Relaxed crystal structures

LaZnB5O10 (P21/c), relaxed in r2SCAN:
{"group": "P2_1/c", "cell": {"a": 8.783, "b": 7.61, "c": 12.674, "beta": 131.26}, "sites": [["La", "4e", 0.0537, 0.1842, 0.2348], ["Zn", "4e", 0.4903, 0.5877, 0.8802], ["B", "4e", 0.0957, 0.6728, 0.6103], ["B", "4e", 0.1576, 0.5945, 0.0071], ["B", "4e", 0.2683, 0.0345, 0.0521], ["B", "4e", 0.3559, 0.5832, 0.2671], ["B", "4e", 0.4888, 0.1847, 0.9156], ["O", "4e", 0.0306, 0.7202, 0.9916], ["O", "4e", 0.085, 0.108, 0.9152], ["O", "4e", 0.1207, 0.5391, 0.8915], ["O", "4e", 0.2146, 0.7195, 0.2397], ["O", "4e", 0.2281, 0.5224, 0.6433], ["O", "4e", 0.3184, 0.6253, 0.5098], ["O", "4e", 0.3221, 0.5373, 0.1384], ["O", "4e", 0.3273, 0.0805, 0.8136], ["O", "4e", 0.4389, 0.1531, 0.4328], ["O", "4e", 0.44, 0.1545, 0.1276]]}

Mg3TiO2(BO3)2 (Pmc21), relaxed in r2SCAN:
{"group": "Pmc2_1", "cell": {"a": 3.091, "b": 9.391, "c": 9.288}, "sites": [["Mg", "2a", 0, 0.0697, 0], ["Mg", "2a", 0, 0.3205, 0.4737], ["Mg", "2b", 0.5, 0.4355, 0.2045], ["Ti", "2b", 0.5, 0.184, 0.7091], ["B", "2a", 0, 0.3808, 0.9302], ["B", "2b", 0.5, 0.121, 0.2728], ["O", "2a", 0, 0.1299, 0.6026], ["O", "2a", 0, 0.2464, 0.8582], ["O", "2a", 0, 0.3833, 0.0746], ["O", "2a", 0, 0.4971, 0.3496], ["O", "2b", 0.5, 0.007, 0.8521], ["O", "2b", 0.5, 0.1114, 0.1278], ["O", "2b", 0.5, 0.2501, 0.3427], ["O", "2b", 0.5, 0.3555, 0.6241]]}

Mg3TiO2(BO3)2 (P21/m), relaxed in r2SCAN:
{"group": "P2_1/m", "cell": {"a": 9.252, "b": 3.131, "c": 9.431, "beta": 91.84}, "sites": [["Ti", "2e", 0.9018, 0.25, 0.1069], ["Mg", "2e", 0.5662, 0.25, 0.6052], ["Mg", "2e", 0.1829, 0.25, 0.5719], ["Mg", "2e", 0.3108, 0.25, 0.1184], ["B", "2e", 0.8771, 0.25, 0.6866], ["B", "2e", 0.6385, 0.25, 0.1768], ["O", "2e", 0.1055, 0.25, 0.0193], ["O", "2e", 0.3744, 0.25, 0.5044], ["O", "2e", 0.0112, 0.25, 0.7692], ["O", "2e", 0.5033, 0.25, 0.2181], ["O", "2e", 0.8905, 0.25, 0.5467], ["O", "2e", 0.6827, 0.25, 0.0358], ["O", "2e", 0.7653, 0.25, 0.2633], ["O", "2e", 0.7502, 0.25, 0.7566]]}
